Relaxed point defects in Co6AlSi (P4/mmm)

Each is one defect in a periodic cell, named by the atoms that it adds and removes. Nearby atoms may have rearranged, and its site needn't be the most stable one. Unless it was free, the lattice is the bulk crystal's, which may come from another functional.

Ge in place of one Co atom (Al8Co47GeSi8, net moment 69.5 μB), relaxed in r2SCAN:
64
Lattice="0 7.908 -5.6139 7.908 0 -5.6139 0 -7.908 -5.6139" pbc="T T T"
Co 5.935 -1.974 -14.033
Al 7.894 -0.016 -14.033
Co 5.936 1.98 -14.033
Co 7.904 -5.929 -12.588
Co 5.935 -3.952 -12.583
Co 3.958 -1.975 -12.584
Co 1.981 -0.005 -12.589
Co 5.935 0.003 -12.583
Co 3.965 1.979 -12.588
Co 5.935 3.956 -12.582
Si 5.935 -5.928 -11.228
Co 3.96 -3.95 -11.221
Si 1.981 -1.975 -11.228
Si 5.935 -1.975 -11.226
Co 3.96 0 -11.231
Si 5.935 1.98 -11.224
Si 5.935 5.934 -11.226
Co 5.935 -3.952 -9.87
Co 3.958 -1.975 -9.87
Co 1.98 0.002 -9.878
Co 5.935 0.003 -9.869
Co 3.957 1.979 -9.877
Co 7.904 1.979 -9.864
Co 5.935 3.956 -9.869
Al 3.96 -7.901 -8.42
Co 1.982 -5.928 -8.419
Al 3.957 -3.953 -8.419
Al 0.008 -3.95 -8.42
Al 7.89 -3.937 -8.419
Co 1.981 -1.974 -8.419
Co 5.935 -1.975 -8.419
Al 3.972 -0.02 -8.419
Ge 1.98 1.979 -8.419
Co 5.932 1.979 -8.419
Al 3.976 3.974 -8.419
Co 1.981 5.931 -8.419
Co 1.981 -3.944 -6.974
Co 0.005 -1.975 -6.969
Co 3.958 -1.975 -6.969
Co 1.98 0.002 -6.96
Co 5.935 0.003 -6.97
Co 0.004 1.979 -6.96
Co 3.957 1.979 -6.962
Co 1.98 3.955 -6.962
Co 0.005 5.933 -6.97
Si 1.981 -5.929 -5.668
Co 0.002 -3.95 -5.617
Co 3.96 -3.95 -5.617
Si 1.981 -1.975 -5.61
Co 0.002 0 -5.608
Co 3.96 0 -5.608
Si 1.981 1.979 -5.556
Co 0.002 3.958 -5.608
Co 0.004 -5.929 -4.264
Co 1.98 -3.953 -4.263
Co 0.005 -1.975 -4.255
Co 3.958 -1.975 -4.255
Co 1.981 -0.005 -4.25
Co 5.935 0.004 -4.256
Co 3.965 1.979 -4.251
Co 1.981 3.963 -4.251
Co 0.005 5.933 -4.256
Al 0.005 0.003 -2.806
Co 0.002 0 -0.003

Ge in place of one Al atom (Al7Co48GeSi8, net moment 72.5 μB), relaxed in r2SCAN:
64
Lattice="0 7.908 -5.6139 7.908 0 -5.6139 0 -7.908 -5.6139" pbc="T T T"
Co 5.931 -3.957 -12.583
Co 3.951 -1.977 -12.583
Co 1.979 0 -12.585
Co 5.945 0 -12.598
Co 3.951 1.977 -12.583
Co 5.931 3.957 -12.583
Si 5.935 -5.935 -11.224
Si 1.973 -1.973 -11.224
Si 5.935 -1.973 -11.231
Co 3.954 0 -11.228
Si 1.973 1.973 -11.224
Si 5.935 1.973 -11.231
Si 5.935 5.935 -11.224
Co 5.931 -3.951 -9.872
Co 3.957 -1.977 -9.872
Co 1.963 0 -9.857
Co 5.929 0 -9.87
Co 3.957 1.977 -9.872
Co 5.931 3.951 -9.872
Co 5.903 -5.903 -8.421
Al 3.954 -3.954 -8.421
Co 2.005 -2.005 -8.421
Co 5.932 -1.976 -8.421
Ge 0 0 -8.421
Al 3.953 0 -8.421
Co 2.005 2.005 -8.421
Co 5.932 1.976 -8.421
Al 3.954 3.954 -8.421
Co 5.903 5.903 -8.421
Co 0 -5.929 -6.971
Co 1.977 -3.957 -6.969
Co 0 -1.963 -6.985
Co 3.957 -1.977 -6.969
Co 1.963 0 -6.985
Co 5.929 0 -6.971
Co 0 1.963 -6.985
Co 3.957 1.977 -6.969
Co 1.977 3.957 -6.969
Co 0 5.929 -6.971
Co 0 -3.954 -5.614
Co 3.954 -3.954 -5.614
Si 1.973 -1.973 -5.618
Co 0 0 -5.589
Co 3.954 0 -5.614
Si 1.973 1.973 -5.618
Co 0 3.954 -5.614
Co 3.954 3.954 -5.614
Co 1.977 -3.951 -4.258
Co 0 -1.979 -4.257
Co 3.951 -1.977 -4.258
Co 1.979 0 -4.257
Co 0 1.979 -4.257
Co 3.951 1.977 -4.258
Co 1.977 3.951 -4.258
Co 0 -5.945 -4.243
Co 5.945 0 -4.243
Co 0 5.945 -4.243
Al 0 -3.955 -2.807
Co 1.976 -1.976 -2.807
Al 0 0 -2.807
Al 3.955 0 -2.807
Co 1.976 1.976 -2.807
Al 0 3.955 -2.807
Co 0 0 -0.025

Ge in place of one Si atom (Al8Co48GeSi7, net moment 72.7 μB), relaxed in r2SCAN:
64
Lattice="0 7.908 -5.6139 7.908 0 -5.6139 0 -7.908 -5.6139" pbc="T T T"
Co 5.935 -1.975 -14.033
Co 5.935 1.979 -14.033
Co 7.882 -5.929 -12.6
Co 5.933 -3.95 -12.585
Co 3.961 -1.977 -12.585
Co 1.981 -0.027 -12.6
Co 5.937 0 -12.585
Co 3.987 1.979 -12.6
Co 5.937 3.959 -12.585
Co 3.957 -3.952 -11.226
Co 7.904 -3.944 -11.226
Si 5.935 -1.975 -11.226
Co 3.966 -0.006 -11.226
Ge 1.981 1.979 -11.226
Si 5.943 1.979 -11.226
Co 3.966 3.965 -11.226
Si 5.935 5.933 -11.226
Co 7.904 7.902 -11.226
Co 7.882 -5.929 -9.853
Co 5.933 -3.95 -9.868
Co 3.961 -1.977 -9.868
Co 1.981 -0.027 -9.853
Co 5.937 0 -9.868
Co 3.988 1.979 -9.853
Co 5.937 3.959 -9.868
Al 3.959 -3.955 -8.421
Al 0.002 -3.946 -8.421
Co 1.981 -1.975 -8.419
Co 5.935 -1.975 -8.419
Al 0.002 0.005 -8.418
Al 3.96 -0.004 -8.418
Co 1.981 1.979 -8.409
Co 5.935 1.979 -8.419
Al 3.959 3.953 -8.418
Co 1.981 5.933 -8.419
Al 3.959 7.904 -8.421
Co 1.981 -3.922 -6.986
Co 0.001 -1.972 -6.971
Co 3.96 -1.973 -6.971
Co 1.981 0.004 -6.97
Co 5.933 -0.001 -6.971
Co 0.005 1.98 -6.97
Co 3.957 1.979 -6.97
Co 1.981 3.955 -6.97
Co 0.002 5.931 -6.971
Si 1.981 -1.967 -5.612
Co 0.004 0.003 -5.612
Co 3.957 0.003 -5.612
Si 1.981 1.979 -5.613
Si 5.927 1.979 -5.612
Co 0.004 3.956 -5.612
Si 1.981 5.925 -5.612
Co 0.001 -1.972 -4.254
Co 3.96 -1.973 -4.254
Co 1.981 0.004 -4.255
Co 5.933 -0.001 -4.254
Co 0.005 1.98 -4.255
Co 3.957 1.979 -4.255
Co 1.981 3.955 -4.255
Co 0.002 5.931 -4.254
Co 1.981 -3.922 -4.239
Al 0.002 -3.945 -2.804
Al 0.003 0.005 -2.807
Co 1.981 1.979 -2.815
